Relaxed surfaces of Sc2Ni4Ga3 (Cmce)

Miller indices refer to the conventional cell with roughly a = 5.2 Å, b = 14.5 Å, c = 7.0 Å. A slab's termination, or an adsorbate's site, needn't be the most stable one. Unless it was free, the lattice is the bulk crystal's, which may come from another functional.

A (061) slab (30 Ga, 40 Ni and 20 Sc atoms), relaxed in r2SCAN with the first 31 atoms held:
90
Lattice="5.1379 0 0 -2.569 21.8926 0 0 0 26.2122" pbc="T T F"
Ga 1.284 8.496 11.223
Ga 3.853 8.496 11.223
Ni -1.284 15.798 11.21
Ni 1.284 15.798 11.21
Sc 0 2.277 11.494
Ni 0 6.521 11.929
Ni 2.569 13.608 11.986
Ga 2.569 21.011 11.958
Sc 2.569 17.853 12.421
Ni 1.284 4.331 12.705
Ni 3.853 4.331 12.705
Ga -1.284 11.633 12.692
Ga 1.284 11.633 12.692
Sc 2.569 6.693 13.034
Ni 2.569 9.605 13.004
Ga 2.569 2.372 13.092
Ni 0 17.031 13.179
Sc 0 19.943 13.15
Ni 1.284 0.413 13.478
Ni 3.853 0.413 13.478
Ga -1.284 15.003 13.491
Ga 1.284 15.003 13.491
Sc 0 8.783 13.762
Ga 0 5.625 14.226
Ni 0 13.028 14.197
Ni 2.569 20.115 14.254
Sc 0 2.467 14.69
Ni 1.284 10.838 14.973
Ni 3.853 10.838 14.973
Ga -1.284 18.14 14.96
Ga 1.284 18.14 14.96
Ga -1.353 19.974 7.801
Ga 1.353 19.974 7.801
Sc 2.569 4.309 8.208
Ga 0 11.122 8.54
Ni -1.243 13.122 8.461
Ni 1.243 13.122 8.461
Sc 0 15.676 8.732
Ni 0 18.249 8.675
Ni 0 21.636 8.678
Ga 1.292 1.776 8.787
Ga 3.846 1.776 8.787
Sc 0 7.066 8.828
Ni 0 3.785 8.985
Ni 1.366 9.229 8.993
Ni 3.772 9.229 8.993
Sc 2.569 17.68 9.279
Ni 2.569 21.715 9.487
Ni 2.569 7.117 9.571
Ga 2.569 14.574 9.684
Sc 2.569 11.361 10.049
Ni -1.26 19.777 10.346
Ni 1.26 19.777 10.346
Ga 1.299 5.19 10.468
Ga 3.839 5.19 10.468
Ni 2.569 3.108 10.663
Sc 0 13.381 10.801
Ni 0 10.523 10.916
Sc 2.569 0.282 10.999
Ga 0 17.818 10.958
Sc 2.569 4.463 15.182
Ga 2.569 8.819 15.231
Ni 2.569 16.131 15.236
Sc 2.569 13.278 15.394
Ni 2.569 1.68 15.521
Ga -1.284 21.524 15.706
Ga 1.284 21.524 15.706
Ni 1.311 6.855 15.84
Ni 3.827 6.855 15.84
Sc 0 15.336 16.119
Ni 0 19.613 16.387
Ga 0 12.069 16.495
Ni 0 4.92 16.705
Sc 0 8.952 16.896
Ni 0 0.953 17.244
Ni -1.288 17.48 17.245
Ni 1.288 17.48 17.245
Ga 1.296 2.963 17.408
Ga 3.842 2.963 17.408
Sc 2.569 10.959 17.444
Ni 2.569 5.001 17.502
Ni 2.569 8.383 17.515
Sc 2.569 19.718 17.472
Ga 2.569 15.525 17.63
Ni -1.323 13.531 17.707
Ni 1.323 13.531 17.707
Sc 2.569 0.359 18.048
Ga 1.216 6.659 18.39
Ga 3.922 6.659 18.39
Ga 0 18.938 18.642

A (110) slab (18 Ga, 24 Ni and 12 Sc atoms), relaxed in r2SCAN:
54
Lattice="6.8909 0 0 0 7.6502 0 0 0 28.7404" pbc="T T F"
Ni 5.11 3.031 7.805
Ni 6.66 7.003 7.842
Sc 4.208 0.474 8.046
Ga 4.944 5.362 8.02
Ga 1.726 5.786 8.264
Ga 0.13 1.699 8.351
Sc 2.887 3.231 8.941
Ni 0.126 4.08 8.998
Ni 1.793 0.33 9.197
Ni 3.509 6.203 9.904
Ni 5.241 2.178 9.999
Sc 6.262 7.115 10.255
Ga 5.208 4.53 10.573
Ga 3.421 0.9 10.826
Ga 1.64 4.92 10.774
Sc 0.643 2.285 11.243
Ni 3.338 3.28 11.59
Ni 1.716 7.138 11.636
Ni 5.178 1.386 12.341
Ni 6.783 5.389 12.363
Sc 4.041 6.228 12.626
Ga 5.215 3.667 13.045
Ga 0.019 0.041 13.192
Ga 1.689 4.023 13.239
Sc 2.83 1.404 13.666
Ni 0.102 2.345 14.039
Ni 1.716 6.282 14.032
Ni 5.162 0.506 14.708
Ni 3.548 4.442 14.702
Sc 6.276 5.383 15.074
Ga 5.135 2.765 15.502
Ga 3.465 6.747 15.548
Ga 1.769 3.121 15.695
Sc 0.596 0.56 16.114
Ni 3.338 1.398 16.377
Ni 1.732 5.402 16.399
Ni 5.161 7.299 17.104
Ni 6.784 3.507 17.151
Sc 4.089 4.503 17.497
Ga 6.866 5.887 17.914
Ga 5.085 1.867 17.966
Ga 1.762 2.258 18.168
Sc 2.817 7.322 18.485
Ni 1.795 4.61 18.742
Ni 0.063 0.584 18.837
Ni 5.239 6.458 19.543
Ni 3.572 2.708 19.743
Sc 6.333 3.556 19.8
Ga 3.575 5.088 20.39
Ga 5.171 1.002 20.476
Ga 1.499 1.426 20.721
Sc 0.763 6.314 20.694
Ni 1.664 3.757 20.936
Ni 3.215 7.435 20.898
